Relaxed point defects in Mn2InN (P63/mmc)

Each is one defect in a periodic cell, named by the atoms that it adds and removes. Nearby atoms may have rearranged, and its site needn't be the most stable one. Unless it was free, the lattice is the bulk crystal's, which may come from another functional.

One In vacancy (In23Mn48N24), relaxed in PBEsol:
95
Lattice="-8.8833 -5.1288 0 8.8833 -5.1288 0 0 0 12.5856" pbc="T T T"
N -5.921 -5.13 0.002
N 0 -5.127 0.002
N 5.921 -5.13 0.002
Mn 0 -8.548 0.927
Mn -4.436 -5.987 0.923
Mn -1.487 -5.975 0.932
Mn 1.487 -5.975 0.932
Mn 4.436 -5.987 0.923
Mn -5.911 -3.418 0.932
Mn -2.961 -3.419 0.92
Mn 0 -3.412 0.923
Mn 2.961 -3.419 0.92
Mn 5.911 -3.418 0.932
Mn -1.485 -0.865 0.932
Mn 1.485 -0.865 0.932
In -2.961 -6.839 3.147
In 0 -6.837 3.147
In 2.961 -6.839 3.147
In -7.401 -4.275 3.147
In -4.438 -4.276 3.147
In -1.481 -4.27 3.147
In 1.481 -4.27 3.147
In 4.438 -4.276 3.147
In 7.401 -4.275 3.147
In -2.965 -1.712 3.147
In 0 -1.709 3.147
In 2.965 -1.712 3.147
Mn 0 -8.548 5.367
Mn -4.436 -5.987 5.37
Mn -1.487 -5.975 5.361
Mn 1.487 -5.975 5.361
Mn 4.436 -5.987 5.37
Mn -5.911 -3.418 5.361
Mn -2.961 -3.419 5.373
Mn 0 -3.412 5.37
Mn 2.961 -3.419 5.373
Mn 5.911 -3.418 5.361
Mn -1.485 -0.865 5.361
Mn 1.485 -0.865 5.361
N 0 -10.251 6.303
N -1.475 -7.696 6.303
N 1.475 -7.696 6.303
N -5.921 -5.13 6.292
N -2.961 -5.129 6.303
N 0 -5.127 6.292
N 2.961 -5.129 6.303
N 5.921 -5.13 6.292
N -4.442 -2.565 6.303
N -1.48 -2.564 6.303
N 1.48 -2.564 6.303
N 4.442 -2.565 6.303
Mn -2.946 -6.847 7.222
Mn 0 -6.826 7.175
Mn 2.946 -6.847 7.222
Mn -7.392 -4.28 7.175
Mn -4.441 -4.273 7.22
Mn -1.481 -4.274 7.22
Mn 1.481 -4.274 7.22
Mn 4.441 -4.273 7.22
Mn 7.392 -4.28 7.175
Mn -2.961 -1.71 7.22
Mn 0 -1.692 7.222
Mn 2.961 -1.71 7.22
In -2.82 -8.554 9.44
In 2.82 -8.554 9.44
In -1.404 -6.103 9.44
In 1.404 -6.103 9.44
In -4.436 -5.987 9.44
In 4.436 -5.987 9.44
In -7.468 -5.858 9.44
In 7.468 -5.858 9.44
In -2.961 -3.419 9.439
In 0 -3.413 9.44
In 2.961 -3.419 9.439
Mn -2.946 -6.847 11.657
Mn 0 -6.825 11.704
Mn 2.946 -6.847 11.657
Mn -7.392 -4.28 11.704
Mn -4.441 -4.273 11.659
Mn -1.481 -4.274 11.659
Mn 1.481 -4.274 11.659
Mn 4.441 -4.273 11.659
Mn 7.392 -4.28 11.704
Mn -2.961 -1.71 11.659
Mn 0 -1.692 11.657
Mn 2.961 -1.71 11.659
N 0 -10.251 12.576
N -1.475 -7.696 12.576
N 1.475 -7.696 12.576
N -2.96 -5.129 12.576
N 2.96 -5.129 12.576
N -4.442 -2.565 12.576
N -1.48 -2.564 12.576
N 1.48 -2.564 12.576
N 4.442 -2.565 12.576
